Relaxed point defects in SrCaZn2As3 (C2/m)

Each is one defect in a periodic cell, named by the atoms that it adds and removes. Nearby atoms may have rearranged, and its site needn't be the most stable one. Unless it was free, the lattice is the bulk crystal's, which may come from another functional.

One interstitial Mg atom (As24Ca8MgSr8Zn16, charge +1, atomic moments summing to 0.5 μB), relaxed in r2SCAN:
57
Lattice="7.9431 -6.3774 0.0248 0.8123 -6.3774 9.4432 -7.9431 -10.6289 -0.0248" pbc="T T T"
As -2.099 -8.521 0.34
As -2.124 -4.251 0.335
As -2.101 -12.74 0.35
As 5.819 -6.375 0.369
Zn 0.354 -17.028 1.399
Zn 0.359 -4.206 1.395
Zn 0.419 -12.924 1.497
Ca -4.879 -12.78 1.534
Ca -4.853 -8.517 1.54
Zn 0.426 -8.304 1.481
Ca 3.162 -10.628 1.583
Ca 3.11 -6.355 1.569
Zn -1.957 -14.902 1.716
Zn 5.976 -8.496 1.729
Zn -1.952 -6.355 1.706
Zn -2.155 -10.619 1.802
As 0.289 -10.604 2.672
As 0.343 -14.937 2.819
As 0.343 -6.29 2.802
As 0.329 -2.11 2.774
As -3.847 -14.896 3.477
As 4.074 -12.768 3.477
As -3.953 -10.646 3.494
As 4.072 -8.504 3.495
Sr -1.516 -17.023 4.244
Sr -1.542 -12.778 4.21
Sr 6.409 -10.608 4.24
Sr -1.507 -8.452 4.23
Sr 2.349 -14.863 5.229
Sr -5.629 -12.812 5.183
Sr 2.324 -10.618 5.196
Sr 2.342 -6.404 5.224
As -3.184 -10.618 5.922
As -3.266 -14.874 5.962
As 4.656 -12.745 5.962
As 4.679 -8.508 5.969
As 0.464 -21.351 6.637
As 0.465 -12.702 6.62
As 0.479 -8.526 6.663
As 0.517 -17.037 6.766
Zn 2.958 -17.019 7.635
Zn -5.184 -14.909 7.708
Zn 2.766 -12.737 7.722
Zn 2.773 -8.516 7.735
Ca -2.355 -17.013 7.855
Ca 5.686 -14.861 7.906
Zn 0.391 -14.716 7.941
Ca -2.282 -12.747 7.874
Ca 5.642 -10.656 7.895
Zn 0.386 -19.337 7.96
Zn 0.454 -10.612 8.041
Zn 0.448 -6.431 8.042
As 2.907 -19.119 9.098
As -5.012 -17.012 9.079
As 2.909 -14.9 9.088
As 2.933 -10.636 9.095
Mg 0.805 -17.008 9.441

One interstitial N atom (As24Ca8NSr8Zn16, charge -3), loosely relaxed in r2SCAN:
57
Lattice="7.9431 -6.3774 0.0248 0.8123 -6.3774 9.4432 -7.9431 -10.6289 -0.0248" pbc="T T T"
As -2.004 -8.479 0.122
As -2.057 -4.219 0.308
As -2.103 -12.776 0.374
As 5.895 -6.4 0.509
Zn 0.362 -8.522 1.434
Zn 0.41 -17.001 1.473
Zn 0.525 -12.756 1.502
Ca 3.144 -10.669 1.523
Zn -1.755 -10.561 1.506
Ca -4.679 -8.561 1.515
Zn 0.353 -4.25 1.483
Ca -4.84 -12.734 1.591
Zn -2.02 -6.398 1.574
Ca 3.077 -6.398 1.601
Zn -1.879 -14.871 1.769
Zn 6.036 -8.546 1.811
N -3.163 -9.901 2.676
As 0.396 -14.853 2.835
As 0.43 -10.626 2.815
As 0.321 -6.394 2.794
As 0.362 -2.142 2.869
As 4.094 -12.766 3.187
As -3.855 -14.923 3.49
As 4.096 -8.502 3.531
As -4.289 -10.77 3.8
Sr -1.486 -17.004 4.236
Sr -1.599 -12.628 4.17
Sr -1.714 -8.48 4.185
Sr 6.313 -10.789 4.305
Sr 2.492 -10.744 5.194
Sr 2.334 -6.426 5.224
Sr 2.432 -14.721 5.262
Sr -5.669 -12.876 5.292
As -3.233 -14.898 5.94
As 4.731 -8.522 5.99
As -3.234 -10.622 6.082
As 4.735 -12.749 6.332
As 0.521 -17.036 6.633
As 0.519 -12.7 6.614
As 0.496 -8.528 6.626
As 0.456 -21.339 6.711
Zn -5.166 -14.939 7.729
Zn 2.771 -8.536 7.731
Zn 2.803 -16.996 7.758
Ca -2.214 -17.03 7.862
Zn 0.527 -14.845 7.898
Ca -2.227 -12.729 7.859
Zn 2.874 -12.737 7.863
Ca 5.684 -14.826 7.993
Ca 5.667 -10.691 8.007
Zn 0.487 -10.616 8.005
Zn 0.48 -19.161 8.076
Zn 0.444 -6.458 8.069
As 2.923 -19.168 9.049
As -4.988 -17.043 9.079
As 2.937 -14.897 9.179
As 2.934 -10.581 9.208

One interstitial N atom (As24Ca8NSr8Zn16, charge -1), loosely relaxed in r2SCAN:
57
Lattice="7.9431 -6.3774 0.0248 0.8123 -6.3774 9.4432 -7.9431 -10.6289 -0.0248" pbc="T T T"
As -2.037 -12.842 0.201
As -2.113 -8.508 0.376
As 5.847 -6.402 0.389
As -2.094 -4.264 0.394
Zn 0.403 -16.984 1.416
Zn 0.382 -12.737 1.393
Zn 0.42 -4.236 1.442
Zn -1.79 -10.702 1.529
Zn 0.411 -8.482 1.455
Ca -4.711 -12.662 1.563
Ca 3.114 -10.606 1.589
Ca -4.84 -8.499 1.572
Ca 3.107 -6.353 1.592
Zn -1.943 -14.875 1.694
Zn -1.929 -6.376 1.745
Zn 6.03 -8.508 1.763
N -3.202 -11.37 2.705
As 0.333 -14.843 2.775
As 0.419 -10.61 2.781
As 0.355 -6.368 2.807
As 0.385 -2.103 2.778
As -3.864 -14.857 3.508
As 4.087 -12.671 3.527
As 4.106 -8.469 3.526
As -4.261 -10.4 3.811
Sr -1.452 -16.979 4.234
Sr -1.591 -12.642 4.176
Sr 6.464 -10.614 4.246
Sr -1.589 -8.565 4.206
Sr 2.339 -10.613 5.238
Sr 2.353 -6.397 5.233
Sr 2.234 -14.765 5.287
Sr -5.635 -12.78 5.256
As -3.208 -14.876 5.936
As 4.709 -12.763 5.964
As 4.73 -8.507 5.965
As -3.221 -10.615 6.099
As 0.524 -21.324 6.639
As 0.521 -16.995 6.714
As 0.483 -12.718 6.719
As 0.488 -8.525 6.683
Zn -5.134 -14.866 7.71
Zn 2.798 -8.494 7.741
Zn 2.835 -16.984 7.786
Zn 2.793 -12.706 7.778
Ca -2.227 -17.011 7.885
Ca -2.245 -12.735 7.919
Ca 5.722 -10.665 7.889
Zn 0.501 -19.193 7.965
Ca 5.694 -14.88 7.954
Zn 0.466 -14.859 8.089
Zn 0.481 -10.609 8.091
Zn 0.494 -6.407 8.057
As 2.984 -19.124 9.13
As -4.983 -16.976 9.059
As 2.957 -14.829 9.14
As 2.989 -10.59 9.128

One interstitial S atom (As24Ca8SSr8Zn16, charge -2), loosely relaxed in r2SCAN:
57
Lattice="7.9431 -6.3774 0.0248 0.8123 -6.3774 9.4432 -7.9431 -10.6289 -0.0248" pbc="T T T"
As -2.129 -12.681 0.183
As 5.768 -6.409 0.16
As -2.19 -4.224 0.342
As -2.134 -8.54 0.427
Zn -1.8 -14.87 1.249
Zn 0.299 -4.225 1.345
Zn 0.272 -17.016 1.385
Zn 0.32 -8.489 1.417
Ca -4.81 -12.845 1.504
Zn 0.309 -12.706 1.452
Ca 3.146 -6.237 1.54
Ca 3.027 -10.587 1.581
Ca -4.905 -8.522 1.552
Zn -1.98 -10.684 1.748
Zn 5.882 -8.427 1.725
Zn -2.048 -6.369 1.717
As 0.29 -14.875 2.74
As 0.224 -6.367 2.725
As 0.209 -2.09 2.73
As 0.306 -10.605 2.827
As -3.114 -14.922 3.241
S 2.6 -4.195 3.27
As 3.978 -12.744 3.498
As -3.922 -10.688 3.493
As 3.962 -8.449 3.501
Sr 6.406 -10.609 4.207
Sr -1.567 -8.484 4.174
Sr -1.439 -17.067 4.359
Sr -1.479 -12.712 4.369
Sr 2.3 -14.881 5.207
Sr 2.356 -6.288 5.227
Sr -5.581 -12.799 5.26
Sr 2.327 -10.631 5.251
As 4.681 -12.759 5.931
As -3.265 -10.608 5.943
As 4.664 -8.488 5.936
As -3.312 -14.826 6.227
As 0.45 -8.534 6.586
As 0.448 -21.255 6.664
As 0.521 -16.968 6.696
As 0.468 -12.792 6.739
Zn 2.78 -12.761 7.725
Zn 2.726 -8.467 7.698
Zn 2.781 -16.969 7.777
Zn -5.145 -14.877 7.825
Ca 5.636 -10.596 7.807
Ca -2.341 -16.908 7.909
Ca 5.656 -14.907 7.854
Zn 0.438 -6.416 7.934
Zn 0.461 -19.112 7.98
Ca -2.329 -12.805 7.975
Zn 0.401 -10.623 8.024
Zn 0.443 -14.896 8.102
As 2.883 -10.604 8.996
As -5.069 -17.048 9.132
As 2.945 -14.843 9.14
As 2.883 -19.082 9.184

One interstitial S atom (As24Ca8SSr8Zn16), loosely relaxed in r2SCAN:
57
Lattice="7.9431 -6.3774 0.0248 0.8123 -6.3774 9.4432 -7.9431 -10.6289 -0.0248" pbc="T T T"
As -2.173 -8.507 0.34
As 5.727 -6.306 0.345
As -2.19 -4.196 0.339
As -2.157 -12.729 0.361
Zn 0.262 -4.285 1.278
Zn 0.304 -16.996 1.356
Ca -4.96 -12.735 1.43
Zn 0.398 -12.745 1.427
Zn 0.3 -8.517 1.36
Ca -4.859 -8.53 1.538
Ca 2.978 -6.326 1.521
Zn -1.749 -14.833 1.587
Ca 3.041 -10.616 1.558
Zn -1.979 -10.624 1.731
Zn 5.842 -8.427 1.742
Zn -2.084 -6.378 1.704
As 0.217 -2.14 2.646
As 0.319 -10.613 2.748
As 0.209 -6.402 2.678
As 0.408 -14.904 2.774
S 2.568 -4.106 3.22
As 3.971 -12.787 3.511
As -3.906 -10.727 3.498
As 3.945 -8.524 3.495
As -3.263 -15.174 3.693
Sr 6.393 -10.63 4.186
Sr -1.538 -8.488 4.198
Sr -1.277 -17.214 4.326
Sr -1.427 -12.694 4.272
Sr 2.321 -14.889 5.245
Sr -5.633 -12.738 5.24
Sr 2.292 -10.608 5.228
Sr 2.287 -6.312 5.17
As 4.7 -12.697 5.919
As -3.222 -10.571 5.928
As 4.667 -8.428 5.91
As -3.164 -14.753 6.119
As 0.435 -8.467 6.646
As 0.431 -21.237 6.681
As 0.477 -12.765 6.698
As 0.52 -17.015 6.76
Zn 2.826 -17.001 7.747
Zn -5.22 -14.881 7.716
Zn 2.787 -12.743 7.68
Zn 2.738 -8.463 7.665
Ca -2.276 -16.99 7.902
Ca 5.652 -14.833 7.886
Ca -2.239 -12.69 7.926
Ca 5.627 -10.576 7.873
Zn 0.404 -10.596 8.005
Zn 0.381 -6.359 8.019
Zn 0.445 -19.144 8.085
Zn 0.44 -14.865 8.073
As -5.05 -16.993 9.042
As 2.87 -10.608 8.98
As 2.947 -19.143 9.104
As 2.922 -14.865 9.082

One interstitial B atom (As24BCa8Sr8Zn16, charge +3), loosely relaxed in r2SCAN:
57
Lattice="7.9431 -6.3774 0.0248 0.8123 -6.3774 9.4432 -7.9431 -10.6289 -0.0248" pbc="T T T"
As -2.122 -4.266 0.347
As -2.124 -12.711 0.374
As -2.045 -8.444 0.452
As 5.915 -6.472 0.516
Zn 0.311 -8.93 1.144
Zn 0.277 -4.264 1.095
Zn 0.346 -16.617 1.173
Zn 0.374 -12.708 1.412
Ca -4.831 -12.696 1.498
Ca 3.104 -6.454 1.531
Zn -1.923 -14.843 1.569
Ca 3.099 -10.625 1.622
Ca -4.84 -8.479 1.586
Zn -2.006 -10.619 1.791
Zn 6.026 -8.631 1.84
Zn -1.904 -6.295 1.779
As 0.255 -14.826 2.808
As 0.34 -10.648 2.83
As 0.467 -6.095 2.883
As 0.461 -2.392 2.873
B 1.318 -4.234 3.225
As -4.341 -14.888 3.471
As -3.906 -10.626 3.527
As 4.127 -12.747 3.552
As 4.125 -8.504 3.562
Sr -1.51 -17.013 4.23
Sr -1.575 -12.733 4.237
Sr -1.489 -8.49 4.231
Sr 6.358 -10.633 4.426
Sr 2.319 -14.88 5.242
Sr -5.623 -12.672 5.32
Sr 2.349 -10.635 5.261
Sr 2.346 -6.452 5.346
As -3.385 -14.887 5.853
As -3.237 -10.609 5.946
As 4.668 -12.776 6.007
As 4.722 -8.489 6.009
As 0.446 -12.768 6.647
As 0.463 -17.009 6.714
As 0.481 -8.516 6.69
As 0.495 -21.27 6.766
Zn 2.722 -12.757 7.734
Zn 2.778 -8.523 7.746
Zn 2.791 -16.981 7.751
Zn -5.167 -14.851 7.758
Ca -2.254 -16.977 7.898
Ca 5.681 -14.888 7.899
Ca -2.295 -12.765 7.881
Zn 0.361 -10.655 7.926
Ca 5.698 -10.63 7.94
Zn 0.394 -14.856 7.976
Zn 0.408 -6.413 8.019
Zn 0.468 -19.129 8.101
As 2.96 -19.099 9.133
As -4.954 -16.996 9.086
As 2.972 -14.87 9.104
As 2.999 -10.639 9.062

One interstitial B atom (As24BCa8Sr8Zn16, charge +1), relaxed in r2SCAN:
57
Lattice="7.9431 -6.3774 0.0248 0.8123 -6.3774 9.4432 -7.9431 -10.6289 -0.0248" pbc="T T T"
As -2.072 -12.791 0.285
As -2.154 -8.471 0.322
As 5.811 -6.337 0.386
As -2.041 -4.232 0.497
Zn 0.115 -16.508 1.34
Zn 0.406 -4.265 1.337
Ca -4.621 -13.24 1.407
Zn 0.325 -12.609 1.412
Zn 0.306 -8.426 1.391
Ca -4.912 -8.386 1.478
Zn -2.209 -10.611 1.641
Ca 3.049 -10.609 1.592
Ca 3.072 -6.442 1.588
B -5.939 -11.117 1.713
Zn 6.163 -8.428 1.723
Zn -1.948 -14.806 1.812
Zn -1.942 -6.407 1.778
As -7.329 -12.512 2.575
As 0.186 -10.521 2.742
As 0.368 -6.316 2.807
As 0.305 -14.621 2.883
As -4.397 -10.784 3.005
As 4.074 -12.792 3.537
As 4.207 -8.517 3.525
As -3.862 -14.944 3.588
Sr 6.479 -10.635 4.231
Sr -1.413 -16.961 4.295
Sr -1.616 -12.608 4.297
Sr -1.554 -8.517 4.292
Sr 2.405 -14.997 5.211
Sr -5.491 -12.666 5.226
Sr 2.285 -10.685 5.196
Sr 2.323 -6.421 5.227
As -3.185 -14.893 5.989
As 4.709 -12.751 5.955
As 4.714 -8.509 5.983
As -3.166 -10.576 6.14
As 0.552 -21.288 6.677
As 0.537 -17.021 6.722
As 0.474 -12.795 6.65
As 0.468 -8.549 6.68
Zn -5.117 -14.821 7.693
Zn 2.769 -12.842 7.661
Zn 2.753 -8.635 7.675
Zn 2.933 -16.969 7.764
Ca -2.199 -17.002 7.889
Ca -2.244 -12.649 7.95
Ca 5.735 -10.647 7.858
Zn 0.518 -19.149 8.031
Zn 0.446 -14.884 8.042
Ca 5.688 -14.943 7.997
Zn 0.382 -10.693 8.019
Zn 0.46 -6.443 8.031
As 2.936 -10.742 9.003
As 2.927 -19.101 9.127
As -5.062 -17.132 9.114
As 2.93 -14.861 9.15

One interstitial C atom (As24CCa8Sr8Zn16, charge +2), loosely relaxed in r2SCAN:
57
Lattice="7.9431 -6.3774 0.0248 0.8123 -6.3774 9.4432 -7.9431 -10.6289 -0.0248" pbc="T T T"
As -2.155 -12.775 0.28
As -2.13 -8.529 0.402
As 5.796 -6.382 0.394
As -2.131 -4.272 0.391
Ca -5.086 -12.737 1.173
Zn 0.353 -17.02 1.361
Zn 0.402 -12.737 1.41
Zn 0.396 -8.453 1.421
Zn 0.339 -4.249 1.361
Zn -1.737 -14.851 1.507
Zn -1.724 -10.688 1.504
Ca -4.891 -8.506 1.454
Ca 3.039 -6.347 1.489
Ca 3.099 -10.623 1.588
Zn 5.968 -8.507 1.773
Zn -1.958 -6.385 1.755
As 0.332 -2.117 2.744
As 0.384 -14.891 2.781
As 0.366 -10.606 2.791
As 0.361 -6.344 2.774
C -3.85 -12.737 3.216
As 4.048 -12.858 3.529
As 4.041 -8.377 3.522
As -3.79 -14.524 3.587
As -3.789 -10.955 3.599
Sr -1.456 -17.021 4.232
Sr 6.413 -10.624 4.231
Sr -1.445 -8.486 4.244
Sr -1.268 -12.744 4.343
Sr 2.324 -14.887 5.296
Sr -5.763 -12.742 5.316
Sr 2.359 -10.652 5.25
Sr 2.276 -6.383 5.255
As 4.725 -12.793 5.943
As 4.703 -8.503 5.933
As -3.268 -14.911 5.986
As -3.238 -10.618 6.011
As 0.448 -21.281 6.654
As 0.467 -16.986 6.708
As 0.457 -8.526 6.686
As 0.51 -12.786 6.764
Zn 2.768 -8.494 7.624
Zn -5.221 -14.833 7.705
Zn 2.83 -12.79 7.707
Zn 2.76 -16.996 7.79
Ca 5.661 -10.648 7.85
Ca -2.273 -17 7.867
Ca 5.681 -14.891 7.941
Ca -2.275 -12.767 7.915
Zn 0.391 -19.15 8.014
Zn 0.394 -6.39 8.018
Zn 0.451 -14.899 8.105
Zn 0.423 -10.642 8.058
As -5.05 -16.945 8.978
As 2.905 -10.654 9.002
As 2.932 -19.108 9.103
As 2.955 -14.873 9.115

One interstitial C atom (As24CCa8Sr8Zn16, charge +4), relaxed in r2SCAN:
57
Lattice="7.9431 -6.3774 0.0248 0.8123 -6.3774 9.4432 -7.9431 -10.6289 -0.0248" pbc="T T T"
As -2.052 -12.733 0.378
As -2.136 -8.53 0.388
As 5.723 -6.316 0.368
As -2.058 -4.252 0.446
C -6.836 -11.394 1.143
Zn -0.057 -16.236 1.238
Zn 0.436 -4.402 1.304
Zn 0.399 -12.588 1.408
Zn 0.397 -8.488 1.395
Ca -4.657 -12.908 1.548
Ca 3.087 -10.636 1.555
Ca -4.874 -8.51 1.587
Ca 3.047 -6.409 1.554
Zn 5.973 -8.44 1.709
Zn -1.916 -10.611 1.781
Zn -1.933 -6.427 1.764
Zn -2.011 -14.722 1.863
As 0.513 -2.087 2.394
As 0.391 -10.543 2.783
As 0.377 -6.388 2.766
As 0.367 -14.592 2.863
As -3.842 -10.628 3.546
As -3.875 -14.925 3.605
As 4.115 -12.767 3.562
As 4.167 -8.494 3.562
Sr -1.397 -16.956 4.24
Sr 6.496 -10.662 4.195
Sr -1.446 -12.643 4.335
Sr -1.424 -8.499 4.255
Sr -5.611 -12.725 5.189
Sr 2.303 -10.681 5.21
Sr 2.276 -6.408 5.215
Sr 2.326 -14.879 5.279
As 4.746 -12.749 5.94
As -3.245 -10.624 5.939
As 4.749 -8.492 5.929
As -3.224 -14.903 5.991
As 0.498 -21.241 6.683
As 0.51 -17.021 6.7
As 0.511 -12.76 6.743
As 0.522 -8.526 6.716
Zn 2.833 -8.659 7.646
Zn 2.805 -17.018 7.73
Zn -5.198 -14.848 7.714
Zn 2.835 -12.793 7.702
Zn 0.136 -6.388 7.836
Ca -2.136 -17.024 7.932
Ca 5.703 -10.556 7.931
Ca 5.701 -14.944 7.954
Ca -2.209 -12.753 7.97
Zn 0.524 -19.119 8.088
Zn 0.461 -14.887 8.095
Zn 0.469 -10.652 8.092
As 2.978 -19.142 9.111
As -4.928 -17.283 9.145
As 2.967 -14.897 9.085
As 3.006 -10.687 9.055

One interstitial C atom (As24CCa8Sr8Zn16), relaxed in r2SCAN:
57
Lattice="7.9431 -6.3774 0.0248 0.8123 -6.3774 9.4432 -7.9431 -10.6289 -0.0248" pbc="T T T"
As -2.146 -12.798 0.323
As -2.154 -8.473 0.298
As 5.761 -6.408 0.415
As -2.104 -4.27 0.444
Zn 0.293 -12.727 1.362
C -5.304 -10.627 1.361
Zn 0.318 -8.486 1.38
Zn 0.326 -4.294 1.391
Ca -4.934 -13.034 1.463
Ca -4.935 -8.214 1.458
Ca 3.051 -6.404 1.542
Zn -1.969 -10.606 1.627
Ca 3.05 -10.609 1.555
Zn -1.959 -14.931 1.726
Zn 5.972 -8.479 1.798
Zn -1.935 -6.411 1.755
Zn 0.828 -16.988 2.148
As 0.32 -10.609 2.741
As 0.346 -6.403 2.792
As 0.236 -14.752 2.905
As -4.12 -10.617 2.896
As 0.26 -2.223 2.896
As -3.9 -14.855 3.514
As 4.03 -8.519 3.542
As 4.091 -12.78 3.562
Sr -1.536 -16.997 4.242
Sr -1.588 -12.646 4.216
Sr 6.465 -10.686 4.296
Sr -1.511 -8.557 4.271
Sr 2.351 -14.943 5.198
Sr -5.587 -12.667 5.186
Sr 2.272 -10.666 5.206
Sr 2.284 -6.378 5.231
As -3.234 -14.873 5.904
As 4.712 -8.542 5.939
As 4.693 -12.782 5.976
As -3.23 -10.58 6.026
As 0.448 -12.754 6.637
As 0.521 -21.304 6.733
As 0.492 -16.997 6.669
As 0.503 -8.485 6.742
Zn -5.1 -14.775 7.616
Zn 2.839 -8.603 7.643
Zn 2.887 -16.952 7.696
Zn 2.739 -12.805 7.673
Ca -2.195 -17.005 7.863
Ca -2.261 -12.651 7.897
Zn 0.409 -19.137 8.003
Zn 0.423 -14.86 8.01
Ca 5.689 -14.93 7.994
Ca 5.722 -10.699 7.951
Zn 0.395 -10.65 8.027
Zn 0.526 -6.388 8.286
As -4.948 -17.002 8.946
As 2.89 -10.696 9.029
As 2.88 -19.061 9.051
As 2.907 -14.859 9.107

One interstitial C atom (As24CCa8Sr8Zn16, charge -2), relaxed in r2SCAN:
57
Lattice="7.9431 -6.3774 0.0248 0.8123 -6.3774 9.4432 -7.9431 -10.6289 -0.0248" pbc="T T T"
As -2.141 -8.172 0.24
As -2.069 -13.012 0.439
As 5.739 -6.429 0.364
As -2.109 -4.196 0.397
C -3.059 -11.383 0.933
Zn 0.3 -17.026 1.408
Zn 0.361 -12.867 1.421
Ca -4.992 -12.74 1.358
Zn -1.588 -10.172 1.418
Ca -4.841 -8.685 1.423
Zn 0.326 -4.261 1.429
Zn 0.39 -8.403 1.466
Ca 3.104 -10.645 1.555
Ca 3.04 -6.358 1.605
Zn 5.973 -8.471 1.744
Zn -2.011 -15.057 1.815
Zn -1.967 -6.27 1.76
As 0.398 -10.671 2.72
As 0.338 -14.965 2.826
As 0.319 -2.124 2.787
As -3.58 -10.854 2.94
As 0.308 -6.363 2.868
As -3.917 -14.895 3.518
As 4.017 -12.814 3.502
As 4.051 -8.497 3.527
Sr -1.564 -12.729 4.168
Sr -1.632 -8.605 4.238
Sr 6.393 -10.61 4.268
Sr -1.516 -17.028 4.354
Sr -5.514 -12.64 5.117
Sr 2.324 -14.932 5.229
Sr 2.315 -10.63 5.185
Sr 2.318 -6.362 5.279
As 4.68 -12.759 5.943
As -3.248 -14.867 5.958
As 4.651 -8.514 6.001
As -3.362 -10.563 6.083
As 0.439 -21.197 6.632
As 0.469 -12.719 6.594
As 0.401 -8.524 6.624
As 0.465 -16.992 6.783
Zn -5.188 -14.814 7.644
Zn 2.755 -12.768 7.694
Zn 2.688 -8.539 7.685
Zn 2.833 -17.004 7.823
Ca -2.319 -12.585 7.831
Ca 5.61 -14.923 7.923
Ca 5.647 -10.68 7.896
Zn 0.449 -14.786 8.016
Zn 0.408 -10.625 8.012
Zn 0.36 -6.356 7.988
Zn 0.445 -19.129 8.064
Ca -2.311 -17.04 8.064
As -5.237 -17.001 8.925
As 2.944 -19.175 9.149
As 2.882 -10.661 9.069
As 2.901 -14.823 9.155

One interstitial C atom (As24CCa8Sr8Zn16, charge -1, atomic moments summing to 0.6 μB), loosely relaxed in r2SCAN:
57
Lattice="7.9431 -6.3774 0.0248 0.8123 -6.3774 9.4432 -7.9431 -10.6289 -0.0248" pbc="T T T"
As -2.137 -12.783 0.307
As -2.15 -8.476 0.293
As 5.766 -6.398 0.405
As -2.105 -4.262 0.426
C -5.309 -10.621 1.348
Zn 0.297 -12.728 1.364
Zn 0.315 -8.486 1.394
Zn 0.326 -4.29 1.395
Ca -4.926 -13.007 1.466
Ca -4.919 -8.253 1.484
Zn -1.979 -10.606 1.624
Ca 3.062 -10.619 1.563
Ca 3.057 -6.404 1.55
Zn -1.976 -14.916 1.715
Zn -1.953 -6.402 1.739
Zn 5.965 -8.476 1.783
Zn 0.834 -16.984 2.143
As 0.316 -10.609 2.741
As 0.325 -6.394 2.795
As 0.224 -14.751 2.898
As -4.118 -10.613 2.924
As 0.256 -2.214 2.892
As -3.907 -14.875 3.496
As 4.033 -8.532 3.518
As 4.091 -12.761 3.555
Sr -1.553 -16.992 4.236
Sr -1.611 -12.636 4.201
Sr 6.449 -10.672 4.297
Sr -1.536 -8.576 4.275
Sr 2.372 -14.965 5.201
Sr -5.571 -12.661 5.19
Sr 2.279 -10.654 5.21
Sr 2.308 -6.39 5.23
As -3.23 -14.859 5.908
As 4.709 -8.535 5.938
As 4.677 -12.767 5.988
As -3.215 -10.615 6.072
As 0.458 -12.756 6.639
As 0.535 -21.308 6.714
As 0.491 -17.002 6.668
As 0.51 -8.486 6.735
Zn -5.086 -14.801 7.648
Zn 2.88 -16.959 7.726
Zn 2.741 -12.804 7.7
Zn 2.847 -8.593 7.666
Ca -2.215 -17.005 7.854
Ca -2.264 -12.662 7.896
Ca 5.719 -10.682 7.937
Zn 0.419 -19.146 7.988
Zn 0.428 -14.862 8.005
Ca 5.685 -14.917 7.976
Zn 0.402 -10.643 8.022
Zn 0.525 -6.385 8.263
As -4.954 -17.017 8.922
As 2.897 -10.697 9.048
As 2.891 -19.074 9.062
As 2.909 -14.865 9.126

One interstitial C atom (As24CCa8Sr8Zn16, charge +1, atomic moments summing to 0.5 μB), relaxed in r2SCAN:
57
Lattice="7.9431 -6.3774 0.0248 0.8123 -6.3774 9.4432 -7.9431 -10.6289 -0.0248" pbc="T T T"
As -2.149 -12.775 0.327
As -2.116 -8.531 0.405
As 5.794 -6.374 0.397
As -2.128 -4.276 0.378
Ca -5.11 -12.74 1.18
Zn 0.345 -16.993 1.357
Zn 0.408 -12.736 1.417
Zn 0.401 -8.472 1.418
Zn 0.329 -4.252 1.354
Ca -4.88 -8.532 1.468
Ca 3.039 -6.325 1.499
Zn -1.832 -14.853 1.63
Zn -1.81 -10.677 1.626
Ca 3.102 -10.624 1.579
Zn -1.958 -6.389 1.747
Zn 5.952 -8.501 1.764
As 0.303 -2.111 2.734
As 0.397 -14.879 2.768
As 0.391 -10.614 2.785
As 0.36 -6.348 2.771
C -3.976 -12.742 3.241
As 4.058 -12.853 3.527
As 4.035 -8.375 3.521
As -3.788 -14.567 3.551
As -3.783 -10.923 3.56
Sr -1.452 -16.994 4.24
Sr 6.419 -10.624 4.231
Sr -1.443 -8.506 4.235
Sr -1.334 -12.752 4.305
Sr 2.367 -10.655 5.243
Sr 2.34 -14.918 5.275
Sr -5.753 -12.747 5.266
Sr 2.298 -6.349 5.251
As 4.739 -12.789 5.943
As 4.716 -8.502 5.931
As -3.247 -14.922 5.99
As -3.203 -10.605 6.017
As 0.449 -21.273 6.667
As 0.487 -17 6.72
As 0.515 -12.793 6.731
As 0.47 -8.52 6.674
Zn 2.779 -8.488 7.618
Zn -5.192 -14.821 7.681
Zn 2.829 -12.797 7.695
Zn 2.811 -17.007 7.758
Ca -2.255 -17.005 7.886
Ca 5.692 -14.886 7.934
Ca -2.268 -12.774 7.893
Ca 5.672 -10.635 7.873
Zn 0.413 -19.156 8.048
Zn 0.416 -10.65 8.033
Zn 0.397 -6.386 8.02
Zn 0.46 -14.899 8.098
As -5.052 -16.942 8.973
As 2.9 -10.655 8.994
As 2.945 -19.113 9.108
As 2.963 -14.871 9.113

One interstitial Co atom (As24Ca8CoSr8Zn16, charge +3, atomic moments summing to 1.9 μB), relaxed in r2SCAN:
57
Lattice="7.9431 -6.3774 0.0248 0.8123 -6.3774 9.4432 -7.9431 -10.6289 -0.0248" pbc="T T T"
As -2.12 -12.753 0.392
As -2.092 -8.493 0.44
As -2.18 -4.265 0.358
As 5.865 -6.414 0.452
Zn 0.194 -4.24 1.087
Zn 0.394 -16.955 1.363
Zn 0.375 -12.738 1.392
Zn 0.391 -8.551 1.384
Ca -4.839 -12.685 1.486
Ca -4.883 -8.49 1.532
Ca 3.108 -6.424 1.516
Ca 3.042 -10.626 1.574
Zn -1.978 -14.877 1.712
Zn -1.957 -10.633 1.779
Zn 5.966 -8.548 1.798
Zn -1.974 -6.354 1.772
As 0.302 -14.876 2.762
As 0.35 -10.627 2.787
As 0.374 -6.34 2.782
As 0.372 -2.163 2.773
Co 1.533 -4.259 3.112
As -4.007 -14.875 3.539
As -3.882 -10.63 3.549
As 4.07 -12.757 3.559
As 4.082 -8.495 3.574
Sr -1.46 -17.013 4.248
Sr -1.48 -12.745 4.239
Sr -1.466 -8.498 4.238
Sr 6.433 -10.635 4.316
Sr 2.259 -14.874 5.236
Sr -5.651 -12.684 5.298
Sr 2.284 -10.638 5.253
Sr 2.307 -6.433 5.325
As -3.304 -14.88 5.901
As -3.255 -10.618 5.938
As 4.671 -12.765 5.955
As 4.69 -8.493 5.968
As 0.47 -21.259 6.709
As 0.453 -16.994 6.736
As 0.445 -12.774 6.697
As 0.456 -8.504 6.714
Zn 2.761 -16.974 7.744
Zn -5.188 -14.856 7.706
Zn 2.748 -12.749 7.713
Zn 2.763 -8.522 7.732
Ca -2.232 -16.992 7.944
Ca 5.684 -14.862 7.932
Ca -2.261 -12.789 7.924
Zn 0.349 -10.647 7.956
Ca 5.708 -10.642 7.953
Zn 0.442 -19.135 8.084
Zn 0.435 -14.872 8.086
Zn 0.438 -6.376 8.072
As -4.986 -16.985 9.048
As 2.948 -19.11 9.093
As 2.951 -14.865 9.094
As 2.968 -10.625 9.072
